Relaxed structures from a DFT study of a single Cu adatom on one layer of pseudomorphic Cu on W(110)

They can include metastable forms and reference structures, such as a clean host or a free molecule. Learned potentials proposed many of the starting structures, and made any amorphous part.

A clean slab (Cu16W48), relaxed in r2SCAN+rVV10 with the first 32 atoms held:
64
Lattice="10.9521 0 0 -3.6507 10.3257 0 0 0 22.2" pbc="T T F"
W 0 0 2
W 2.738 0 2
W 5.476 0 2
W 8.214 0 2
W -0.913 2.581 2
W 1.825 2.581 2
W 4.563 2.581 2
W 7.301 2.581 2
W -1.825 5.163 2
W 0.913 5.163 2
W 3.651 5.163 2
W 6.389 5.163 2
W -2.738 7.744 2
W 0 7.744 2
W 2.738 7.744 2
W 5.476 7.744 2
W 0.913 1.291 4.236
W 3.651 1.291 4.236
W 6.389 1.291 4.236
W 9.127 1.291 4.236
W 0 3.872 4.236
W 2.738 3.872 4.236
W 5.476 3.872 4.236
W 8.214 3.872 4.236
W -0.913 6.454 4.236
W 1.825 6.454 4.236
W 4.563 6.454 4.236
W 7.301 6.454 4.236
W -1.825 9.035 4.236
W 0.913 9.035 4.236
W 3.651 9.035 4.236
W 6.389 9.035 4.236
W 0 0 6.449
W 2.738 0 6.449
W 5.476 0 6.449
W 8.214 0 6.449
W -0.913 2.581 6.449
W 1.825 2.581 6.449
W 4.563 2.581 6.449
W 7.301 2.581 6.449
W -1.825 5.163 6.449
W 0.913 5.163 6.449
W 3.651 5.163 6.449
W 6.389 5.163 6.449
W -2.738 7.744 6.449
W 0 7.744 6.449
W 2.738 7.744 6.449
W 5.476 7.744 6.449
Cu 0.913 1.291 8.429
Cu 3.651 1.291 8.429
Cu 6.389 1.291 8.429
Cu 9.127 1.291 8.429
Cu 0 3.872 8.429
Cu 2.738 3.872 8.429
Cu 5.476 3.872 8.429
Cu 8.214 3.872 8.429
Cu -0.913 6.454 8.429
Cu 1.825 6.454 8.429
Cu 4.563 6.454 8.429
Cu 7.301 6.454 8.429
Cu -1.825 9.035 8.429
Cu 0.913 9.035 8.429
Cu 3.651 9.035 8.429
Cu 6.389 9.035 8.429

A clean slab (Cu16W48), relaxed in PBEsol with the first 32 atoms held:
64
Lattice="10.9275 0 0 -3.6425 10.3025 0 0 0 22.1501" pbc="T T F"
W 0 0 1.995
W 2.732 0 1.995
W 5.464 0 1.995
W 8.196 0 1.995
W -0.911 2.576 1.995
W 1.821 2.576 1.995
W 4.553 2.576 1.995
W 7.285 2.576 1.995
W -1.821 5.151 1.995
W 0.911 5.151 1.995
W 3.642 5.151 1.995
W 6.374 5.151 1.995
W -2.732 7.727 1.995
W 0 7.727 1.995
W 2.732 7.727 1.995
W 5.464 7.727 1.995
W 0.911 1.288 4.226
W 3.643 1.288 4.226
W 6.374 1.288 4.226
W 9.106 1.288 4.226
W 0 3.863 4.226
W 2.732 3.863 4.226
W 5.464 3.863 4.226
W 8.196 3.863 4.226
W -0.911 6.439 4.226
W 1.821 6.439 4.226
W 4.553 6.439 4.226
W 7.285 6.439 4.226
W -1.821 9.015 4.226
W 0.911 9.015 4.226
W 3.643 9.015 4.226
W 6.374 9.015 4.226
W 0 0 6.431
W 2.732 0 6.431
W 5.464 0 6.431
W 8.196 0 6.431
W -0.911 2.576 6.431
W 1.821 2.576 6.431
W 4.553 2.576 6.431
W 7.285 2.576 6.431
W -1.821 5.151 6.431
W 0.911 5.151 6.431
W 3.642 5.151 6.431
W 6.374 5.151 6.431
W -2.732 7.727 6.431
W 0 7.727 6.431
W 2.732 7.727 6.431
W 5.464 7.727 6.431
Cu 0.911 1.288 8.411
Cu 3.643 1.288 8.411
Cu 6.374 1.288 8.411
Cu 9.106 1.288 8.411
Cu 0 3.863 8.411
Cu 2.732 3.863 8.411
Cu 5.464 3.863 8.411
Cu 8.196 3.863 8.411
Cu -0.911 6.439 8.411
Cu 1.821 6.439 8.411
Cu 4.553 6.439 8.411
Cu 7.285 6.439 8.411
Cu -1.821 9.015 8.411
Cu 0.911 9.015 8.411
Cu 3.643 9.015 8.411
Cu 6.374 9.015 8.411

A clean slab (Cu16W48), relaxed in RPBE with the first 32 atoms held:
64
Lattice="11.0765 0 0 -3.6922 10.443 0 0 0 22.4522" pbc="T T F"
W 0 0 2.023
W 2.769 0 2.023
W 5.538 0 2.023
W 8.307 0 2.023
W -0.923 2.611 2.023
W 1.846 2.611 2.023
W 4.615 2.611 2.023
W 7.384 2.611 2.023
W -1.846 5.222 2.023
W 0.923 5.222 2.023
W 3.692 5.222 2.023
W 6.461 5.222 2.023
W -2.769 7.832 2.023
W 0 7.832 2.023
W 2.769 7.832 2.023
W 5.538 7.832 2.023
W 0.923 1.305 4.284
W 3.692 1.305 4.284
W 6.461 1.305 4.284
W 9.23 1.305 4.284
W 0 3.916 4.284
W 2.769 3.916 4.284
W 5.538 3.916 4.284
W 8.307 3.916 4.284
W -0.923 6.527 4.284
W 1.846 6.527 4.284
W 4.615 6.527 4.284
W 7.384 6.527 4.284
W -1.846 9.138 4.284
W 0.923 9.138 4.284
W 3.692 9.138 4.284
W 6.461 9.138 4.284
W 0 0 6.517
W 2.769 0 6.517
W 5.538 0 6.517
W 8.307 0 6.517
W -0.923 2.611 6.517
W 1.846 2.611 6.517
W 4.615 2.611 6.517
W 7.384 2.611 6.517
W -1.846 5.222 6.517
W 0.923 5.222 6.517
W 3.692 5.222 6.517
W 6.461 5.222 6.517
W -2.769 7.832 6.517
W 0 7.832 6.517
W 2.769 7.832 6.517
W 5.538 7.832 6.517
Cu 0.923 1.305 8.562
Cu 3.692 1.305 8.562
Cu 6.461 1.305 8.562
Cu 9.23 1.305 8.562
Cu 0 3.916 8.562
Cu 2.769 3.916 8.562
Cu 5.538 3.916 8.562
Cu 8.307 3.916 8.562
Cu -0.923 6.527 8.562
Cu 1.846 6.527 8.562
Cu 4.615 6.527 8.562
Cu 7.384 6.527 8.562
Cu -1.846 9.138 8.562
Cu 0.923 9.138 8.562
Cu 3.692 9.138 8.562
Cu 6.461 9.138 8.562
